Relaxed crystal structures

Ti6TlSb (Pm-3), relaxed in r2SCAN:
{"group": "Pm-3", "cell": {"a": 5.268}, "sites": [["Ti", "6f", 0.2491, 0, 0.5], ["Tl", "1a", 0, 0, 0], ["Sb", "1b", 0.5, 0.5, 0.5]]}

Ti6TlBi (Pm-3), relaxed in PBEsol:
{"group": "Pm-3", "cell": {"a": 5.217}, "sites": [["Ti", "6f", 0.2467, 0, 0.5], ["Tl", "1a", 0, 0, 0], ["Bi", "1b", 0.5, 0.5, 0.5]]}
